Relaxed structures: ZnO/Mg0.1875Cd0.0625Zn0.75O on ZnO(0001)

Each layer is strained to the substrate's lattice, and an alloy is one quasirandom cell.

Bulk Mg0.1875Cd0.0625Zn0.75O, strained in its (0001) plane (1 Cd, 3 Mg, 16 O and 12 Zn atoms), relaxed in r2SCAN+rVV10:
32
Lattice="6.456 0 0 -3.228 5.5911 0 0 0 10.555" pbc="T T T"
O 1.602 1.062 0.576
O 0.105 3.661 0.592
O 3.11 3.667 0.577
O 4.859 0.945 0.667
Mg 0.009 1.871 1.313
Zn 3.227 1.854 1.293
Zn 1.604 4.673 1.309
Cd -1.617 4.665 1.37
O 0.011 1.867 3.286
O 3.224 1.862 3.287
O 1.612 4.656 3.301
O -1.611 4.662 3.542
Zn 4.848 0.941 3.941
Zn 1.614 0.972 4.022
Zn 0.028 3.702 4.017
Zn 3.201 3.704 3.996
O 4.845 0.912 5.917
O 1.612 0.941 5.987
O 0.019 3.716 5.982
O 3.208 3.718 5.968
Zn -0.022 1.855 6.61
Zn 3.251 1.856 6.591
Zn -1.616 4.642 6.573
Mg 1.615 4.659 6.591
O 1.613 4.696 8.543
O -0.029 1.855 8.576
O 3.256 1.853 8.559
O -1.613 4.658 8.568
Mg 4.837 0.929 9.244
Zn 1.618 0.953 9.167
Zn 0.026 3.729 9.188
Zn 3.203 3.723 9.172

A superlattice of the two layers (2 Cd, 4 Mg, 48 O and 42 Zn atoms), relaxed in r2SCAN:
96
Lattice="6.456 0 0 -3.228 5.5911 0 0 0 31.4715" pbc="T T T"
O 4.85 0.939 0.62
O 1.621 0.956 0.668
O 0.021 3.727 0.669
O 3.221 3.727 0.666
Zn -0.003 1.866 1.296
Zn 3.246 1.866 1.294
Zn -1.607 4.667 1.254
Zn 1.622 4.678 1.295
O -1.607 4.667 3.237
O 0.003 1.868 3.263
O 3.24 1.868 3.262
O 1.621 4.673 3.263
Zn 1.622 0.934 3.882
Zn 4.849 0.94 3.912
Zn 0.003 3.738 3.882
Zn 3.239 3.738 3.883
O 1.615 0.934 5.857
O 4.843 0.935 5.88
O -0.001 3.732 5.858
O 3.23 3.732 5.858
Zn 0.006 1.87 6.499
Zn 3.223 1.87 6.5
Zn -1.613 4.663 6.5
Zn 1.614 4.656 6.5
O 0 1.866 8.474
O 3.219 1.866 8.475
O -1.618 4.659 8.475
O 1.609 4.654 8.474
Zn 1.609 0.93 9.119
Zn 4.838 0.932 9.094
Zn -0.006 3.727 9.119
Zn 3.224 3.728 9.117
O 1.607 0.927 11.095
O 4.837 0.93 11.068
O -0.008 3.725 11.094
O 3.223 3.725 11.092
Zn -0.013 1.857 11.722
Zn 3.229 1.856 11.716
Zn -1.621 4.656 11.736
Zn 1.608 4.665 11.716
O -0.02 1.852 13.692
O 3.237 1.852 13.686
O -1.62 4.655 13.716
O 1.609 4.672 13.686
Zn 1.612 0.944 14.312
Zn 0.011 3.719 14.315
Zn 3.207 3.714 14.311
Zn 4.833 0.925 14.367
O 1.598 1.053 16.264
O 0.099 3.651 16.267
O 3.103 3.655 16.262
O 4.854 0.935 16.354
Zn 3.222 1.845 16.97
Mg 0.005 1.864 16.968
Cd -1.623 4.653 17.042
Zn 1.597 4.659 16.978
O 0.005 1.862 18.94
O 3.222 1.857 18.961
O 1.609 4.652 18.97
O -1.619 4.654 19.212
Zn 4.849 0.938 19.603
Zn 1.607 0.967 19.67
Zn 0.024 3.696 19.669
Zn 3.194 3.698 19.664
O 1.61 0.939 21.636
O 4.843 0.908 21.575
O 0.019 3.716 21.635
O 3.204 3.717 21.633
Zn 3.247 1.852 22.242
Zn -1.617 4.642 22.224
Mg 1.611 4.659 22.235
Zn -0.022 1.854 22.253
O -0.031 1.85 24.216
O 3.257 1.848 24.205
O -1.614 4.659 24.214
O 1.611 4.698 24.18
Zn 1.617 0.954 24.805
Zn 0.026 3.726 24.814
Zn 3.2 3.722 24.799
Mg 4.837 0.927 24.878
O 4.87 0.949 26.846
O 1.611 1.065 26.766
O 0.114 3.662 26.771
O 3.114 3.665 26.758
Mg 0.018 1.875 27.48
Zn 3.239 1.856 27.476
Cd -1.612 4.662 27.541
Zn 1.612 4.676 27.481
O 0.014 1.873 29.45
O 3.233 1.868 29.466
O 1.619 4.662 29.47
O -1.609 4.664 29.713
Zn 4.856 0.942 30.114
Zn 1.617 0.977 30.176
Zn 0.038 3.71 30.177
Zn 3.2 3.711 30.172

A superlattice of the two layers (1 Cd, 4 Mg, 48 O and 43 Zn atoms), relaxed in r2SCAN:
96
Lattice="6.456 0 0 -3.228 5.5911 0 0 0 31.4715" pbc="T T T"
O -1.608 4.661 0.624
O 1.62 4.665 0.63
O 0.002 1.865 0.655
O 3.24 1.865 0.651
Zn 1.622 0.928 1.276
Zn 4.848 0.926 1.298
Zn 0.007 3.737 1.281
Zn 3.234 3.736 1.281
O 1.616 0.933 3.255
O 4.844 0.933 3.27
O 0.002 3.732 3.257
O 3.23 3.731 3.257
Zn 0.005 1.868 3.897
Zn 3.227 1.868 3.899
Zn -1.612 4.662 3.9
Zn 1.616 4.659 3.904
O -0.002 1.867 5.875
O 3.224 1.867 5.876
O -1.617 4.662 5.876
O 1.611 4.661 5.879
Zn 1.61 0.935 6.516
Zn 4.839 0.936 6.513
Zn -0.005 3.73 6.516
Zn 3.225 3.73 6.517
O 1.607 0.932 8.494
O 4.835 0.933 8.491
O -0.007 3.728 8.494
O 3.222 3.728 8.494
Zn -0.008 1.864 9.134
Zn 3.221 1.864 9.135
Zn -1.621 4.66 9.137
Zn 1.607 4.661 9.133
O -0.012 1.861 11.111
O 3.218 1.861 11.111
O -1.625 4.656 11.114
O 1.603 4.657 11.109
Zn 1.603 0.93 11.748
Zn -0.01 3.724 11.749
Zn 3.215 3.724 11.749
Zn 4.831 0.928 11.752
O 1.605 0.926 13.725
O 4.833 0.924 13.729
O -0.008 3.721 13.726
O 3.217 3.721 13.727
Zn -0.008 1.857 14.366
Zn 3.218 1.857 14.366
Zn -1.623 4.653 14.363
Zn 1.605 4.652 14.373
O -0.004 1.855 16.341
O 3.22 1.854 16.342
O -1.62 4.652 16.336
O 1.609 4.648 16.351
Zn 1.607 0.919 16.983
Zn 4.837 0.929 16.976
Zn -0.015 3.716 16.98
Zn 3.232 3.715 16.979
O 4.841 0.908 18.948
O 1.61 0.919 18.959
O 0.003 3.723 18.956
O 3.221 3.724 18.955
Zn -0.012 1.858 19.585
Zn 3.236 1.857 19.577
Zn -1.616 4.639 19.603
Mg 1.612 4.647 19.565
O 1.614 4.686 21.521
O -0.023 1.85 21.56
O 3.253 1.85 21.55
O -1.613 4.655 21.588
Mg 4.839 0.923 22.215
Zn 1.619 0.955 22.172
Zn 0.033 3.72 22.178
Zn 3.198 3.717 22.17
O 1.615 1.065 24.134
O 0.118 3.661 24.138
O 3.118 3.665 24.131
O 4.874 0.946 24.194
Mg 0.018 1.873 24.843
Zn 3.247 1.852 24.837
Cd -1.606 4.663 24.911
Zn 1.615 4.679 24.85
O 0.015 1.871 26.818
O 3.238 1.867 26.834
O 1.623 4.666 26.845
O -1.603 4.666 27.085
Zn 4.86 0.947 27.497
Zn 1.622 0.98 27.55
Zn 3.209 3.709 27.541
Zn 0.04 3.706 27.551
O 4.852 0.923 29.478
O 1.621 0.953 29.521
O 0.033 3.728 29.522
O 3.21 3.729 29.516
Zn 3.253 1.868 30.147
Zn -1.607 4.652 30.103
Mg 1.622 4.67 30.144
Zn -0.008 1.868 30.153
